Relaxed structures: Fd-3m YIr2(110) on Pm-3m TiRu(110)

1 cell of YIr2(110) on 3 of TiRu(110), with [1-10] along [1-11]; the film is strained by −0.1% and −0.1% in the plane and +0.3% along its normal. The learned potential PET-MAD placed the film on the substrate, for up to three pairs of terminations. DFT then relaxed up to 6 Å on each side of the interface, with the rest of the substrate held and the rest of the film rigid, and the same atoms of each slab alone.

The interface (20 Ir, 18 Ru, 18 Ti and 10 Y atoms), relaxed in r2SCAN+rVV10:
66
Lattice="3.0636 4.3326 0 -6.1272 4.3326 0 0 0 38.4" pbc="T T F"
Ti -3.058 2.167 7.041
Ti 0.006 2.167 7.041
Ti -3.058 6.499 7.041
Ru -4.587 4.33 7.208
Ru -1.523 4.33 7.208
Ru 1.541 4.33 7.208
Ru -1.529 2.165 9.236
Ti -6.123 4.332 9.169
Ti -3.059 4.332 9.169
Ti 0.004 4.332 9.169
Ru -4.593 6.498 9.236
Ru -1.529 6.498 9.236
Ti -0.002 2.166 11.381
Ru -4.594 4.332 11.406
Ru -1.531 4.332 11.406
Ru 1.533 4.332 11.406
Ti -3.065 6.498 11.381
Ti -0.002 6.498 11.381
Ru -1.534 2.166 13.538
Ti -3.064 4.332 13.549
Ti -0.004 4.335 13.544
Ru -4.595 6.498 13.538
Ru -1.532 6.498 13.546
Ti -3.061 8.662 13.544
Ti -0.001 2.166 15.735
Ru -4.603 4.339 15.684
Ru -1.527 4.326 15.684
Ru 1.531 4.332 15.655
Ti -3.071 2.188 15.752
Ti -3.059 6.477 15.752
Ru -1.492 2.167 17.84
Ru 1.488 2.165 17.84
Ti 2.972 4.286 17.802
Ti 0.088 4.378 17.802
Ru -1.533 6.499 17.826
Ti -3.066 4.333 17.919
Ir -1.23 4.315 19.704
Ir -4.902 4.351 19.705
Ir 1.53 4.333 20.202
Y -3.002 2.472 20.718
Y -3.13 6.194 20.72
Ir -0.002 2.168 20.763
Ir -0.663 4.28 22.211
Ir -5.474 4.389 22.212
Ir -3.068 4.335 23.419
Ir -1.535 6.501 23.428
Y -1.537 1.631 23.478
Y 1.528 2.705 23.477
Ir -5.367 4.334 24.812
Ir -0.77 4.335 24.811
Ir -0.003 2.169 26.143
Y -3.067 2.709 26.143
Ir 1.527 4.334 26.143
Y -3.068 5.959 26.143
Ir -5.358 4.328 27.499
Ir -0.78 4.34 27.498
Y -1.528 1.623 28.724
Y 1.52 2.716 28.724
Ir -3.066 4.337 28.795
Ir -1.533 6.502 28.797
Ir -5.296 4.286 30.232
Ir -0.834 4.384 30.233
Ir 0.001 2.168 31.202
Ir 1.529 4.336 31.201
Y -2.933 2.626 31.378
Y -3.189 6.056 31.378

The strained slab of Fd-3m YIr2(110) alone (20 Ir and 10 Y atoms), relaxed in r2SCAN+rVV10:
30
Lattice="3.0636 4.3326 0 -6.1272 4.3326 0 0 0 25.6" pbc="T T F"
Ir -5.289 4.278 6.935
Ir -0.854 4.392 6.934
Y -3.001 2.661 7.887
Y -3.143 6.01 7.889
Ir -0.007 2.169 8.131
Ir 1.523 4.337 8.13
Ir -5.348 4.321 9.469
Ir -0.796 4.351 9.468
Y -1.545 1.632 10.706
Y 1.528 2.709 10.706
Ir -3.072 4.336 10.75
Ir -1.539 6.503 10.749
Ir -5.372 4.336 12.106
Ir -0.775 4.337 12.105
Ir -0.008 2.172 13.438
Y -3.072 2.712 13.438
Ir 1.522 4.336 13.437
Y -3.073 5.961 13.437
Ir -5.363 4.33 14.794
Ir -0.784 4.342 14.793
Y -1.532 1.625 16.019
Y 1.516 2.718 16.019
Ir -3.071 4.339 16.09
Ir -1.538 6.504 16.092
Ir -5.301 4.288 17.527
Ir -0.839 4.386 17.528
Ir -0.004 2.171 18.497
Ir 1.525 4.339 18.495
Y -2.937 2.629 18.672
Y -3.194 6.058 18.672

The interface (20 Ir, 18 Ru, 18 Ti and 10 Y atoms), relaxed in r2SCAN+rVV10:
66
Lattice="3.0636 4.3326 0 -6.1272 4.3326 0 0 0 38.4" pbc="T T F"
Ti -3.058 2.167 6.602
Ti 0.006 2.167 6.602
Ti -3.058 6.499 6.602
Ru -4.587 4.33 6.769
Ru -1.523 4.33 6.769
Ru 1.541 4.33 6.769
Ti -6.123 4.332 8.73
Ti -3.059 4.332 8.73
Ti 0.004 4.332 8.73
Ru -1.529 2.165 8.797
Ru -4.593 6.498 8.797
Ru -1.529 6.498 8.797
Ti -0.002 2.166 10.942
Ti -3.065 6.498 10.942
Ti -0.002 6.498 10.942
Ru -4.594 4.332 10.967
Ru -1.531 4.332 10.967
Ru 1.533 4.332 10.967
Ru -1.534 2.168 13.104
Ru 1.525 2.162 13.098
Ti -3.072 4.348 13.108
Ti 0 4.319 13.114
Ti 3.057 4.329 13.106
Ru -1.538 6.501 13.097
Ru -4.636 4.329 15.24
Ru 1.542 4.323 15.239
Ru -1.538 4.351 15.23
Ti -0.003 2.123 15.324
Ti -3.064 2.167 15.257
Ti -3.078 6.536 15.326
Ti -3.194 4.274 17.312
Ti 0.062 4.348 17.339
Ru -1.506 2.134 17.356
Ru -4.556 6.514 17.406
Ru -1.581 6.533 17.389
Ti 2.982 4.341 17.784
Ir -1.649 4.367 19.102
Ir -4.42 4.478 19.641
Ir -2.865 6.636 19.989
Y 0.402 2.707 20.063
Y 0.214 6.216 20.054
Ir 2.609 4.427 21.347
Ir -2.205 4.58 21.529
Ir -1.322 2.316 22.661
Ir 0.224 4.478 22.658
Y -1.323 7.202 22.733
Y -4.395 6.107 22.775
Ir 2.495 4.471 24.029
Ir -2.035 4.48 24.078
Y 0.217 2.857 25.377
Ir -4.38 4.482 25.377
Y 0.216 6.107 25.377
Ir -2.847 6.649 25.378
Ir -2.075 4.478 26.68
Ir 2.505 4.486 26.736
Y -4.402 6.122 28.015
Y -1.312 7.187 28.015
Ir -1.323 2.312 28.061
Ir 0.219 4.497 28.061
Ir -2.083 4.48 29.288
Ir 2.452 4.525 29.508
Ir -4.383 4.483 30.521
Ir -2.851 6.654 30.523
Y 0.273 2.819 30.749
Y 0.067 6.212 30.855
Ir -1.965 4.412 31.828

The strained slab of Fd-3m YIr2(110) alone (20 Ir and 10 Y atoms), relaxed in r2SCAN+rVV10:
30
Lattice="3.0636 4.3326 0 -6.1272 4.3326 0 0 0 25.92" pbc="T T F"
Ir -1.98 4.386 6.51
Y 0.017 6.223 7.477
Y 0.214 2.835 7.644
Ir -4.411 4.486 7.795
Ir -2.884 6.644 7.795
Ir 2.447 4.505 8.898
Ir -2.121 4.485 9.051
Ir -1.369 2.316 10.292
Ir 0.175 4.499 10.292
Y -4.422 6.112 10.309
Y -1.345 7.186 10.313
Ir -2.135 4.494 11.636
Ir 2.49 4.474 11.6
Y 0.178 2.859 12.966
Ir -4.419 4.484 12.966
Y 0.177 6.109 12.966
Ir -2.885 6.652 12.966
Ir -2.113 4.48 14.268
Ir 2.467 4.488 14.325
Ir -1.361 2.315 15.649
Ir 0.18 4.499 15.649
Y -4.44 6.124 15.604
Y -1.351 7.189 15.603
Ir -2.122 4.482 16.876
Ir 2.414 4.527 17.096
Ir -4.421 4.486 18.109
Ir -2.889 6.656 18.112
Y 0.234 2.822 18.338
Y 0.029 6.214 18.443
Ir -2.003 4.414 19.416

The interface (20 Ir, 18 Ru, 18 Ti and 10 Y atoms), relaxed in r2SCAN+rVV10:
66
Lattice="3.0636 4.3326 0 -6.1272 4.3326 0 0 0 38.4" pbc="T T F"
Ti -3.058 2.167 6.738
Ti 0.006 2.167 6.738
Ti -3.058 6.499 6.738
Ru -4.587 4.33 6.905
Ru -1.523 4.33 6.905
Ru 1.541 4.33 6.905
Ru -1.529 2.165 8.933
Ti -6.123 4.332 8.866
Ti -3.059 4.332 8.866
Ti 0.004 4.332 8.866
Ru -4.593 6.498 8.933
Ru -1.529 6.498 8.933
Ti -0.002 2.166 11.078
Ru -4.594 4.332 11.103
Ru -1.531 4.332 11.103
Ru 1.533 4.332 11.103
Ti -3.065 6.498 11.078
Ti -0.002 6.498 11.078
Ti -0.008 0.019 13.242
Ru -1.532 2.16 13.238
Ru 1.531 2.172 13.238
Ti -3.064 4.332 13.245
Ti 0.006 4.313 13.242
Ru -1.533 6.498 13.241
Ru -1.538 4.308 15.376
Ru 1.53 4.332 15.415
Ru -4.593 4.356 15.376
Ti 0 6.428 15.405
Ti -3.067 6.569 15.405
Ti -0.002 2.166 15.472
Ti -3.066 4.332 17.362
Ru -1.51 2.147 17.515
Ru 1.505 2.185 17.515
Ru -1.534 6.498 17.46
Ti -0.124 4.307 17.785
Ti -6.009 4.357 17.786
Ir 1.528 4.331 19.685
Ir -0.003 2.165 19.862
Y -3.008 2.577 19.981
Y -3.125 6.086 19.981
Ir -0.725 4.274 21.16
Ir -5.41 4.389 21.159
Ir -3.068 4.331 22.449
Ir -1.535 6.498 22.496
Y -1.528 1.615 22.576
Y 1.519 2.715 22.575
Ir -0.767 4.31 23.8
Ir -5.37 4.353 23.799
Ir -0.003 2.166 25.167
Y -3.067 2.706 25.166
Ir 1.527 4.33 25.166
Y -3.068 5.955 25.166
Ir -5.366 4.331 26.497
Ir -0.771 4.33 26.499
Y -1.539 1.625 27.88
Y 1.531 2.703 27.88
Ir -3.066 4.333 27.871
Ir -1.533 6.5 27.872
Ir -5.356 4.32 29.142
Ir -0.784 4.343 29.147
Ir -0.004 2.167 30.48
Ir 1.534 4.328 30.474
Y -2.993 2.652 30.711
Y -3.145 6.007 30.71
Ir -5.269 4.269 31.676
Ir -0.854 4.394 31.678

The strained slab of Fd-3m YIr2(110) alone (20 Ir and 10 Y atoms), relaxed in r2SCAN+rVV10:
30
Lattice="3.0636 4.3326 0 -6.1272 4.3326 0 0 0 25.6" pbc="T T F"
Ir -0.008 2.167 7.039
Y -2.954 2.624 6.962
Ir 1.522 4.334 7.039
Y -3.192 6.042 6.962
Ir -5.341 4.311 8.113
Ir -0.806 4.354 8.113
Ir -3.074 4.332 9.494
Ir -1.542 6.499 9.494
Y -1.528 1.615 9.574
Y 1.508 2.717 9.574
Ir -0.748 4.313 10.775
Ir -5.4 4.353 10.774
Ir -0.009 2.167 12.165
Y -3.073 2.707 12.165
Ir 1.521 4.332 12.164
Y -3.074 5.957 12.165
Ir -5.371 4.332 13.496
Ir -0.777 4.331 13.497
Y -1.545 1.627 14.878
Y 1.525 2.705 14.879
Ir -3.071 4.335 14.87
Ir -1.538 6.502 14.871
Ir -5.362 4.321 16.14
Ir -0.79 4.345 16.145
Ir -0.01 2.169 17.478
Ir 1.528 4.329 17.472
Y -2.998 2.653 17.709
Y -3.151 6.008 17.708
Ir -5.274 4.271 18.674
Ir -0.86 4.396 18.676
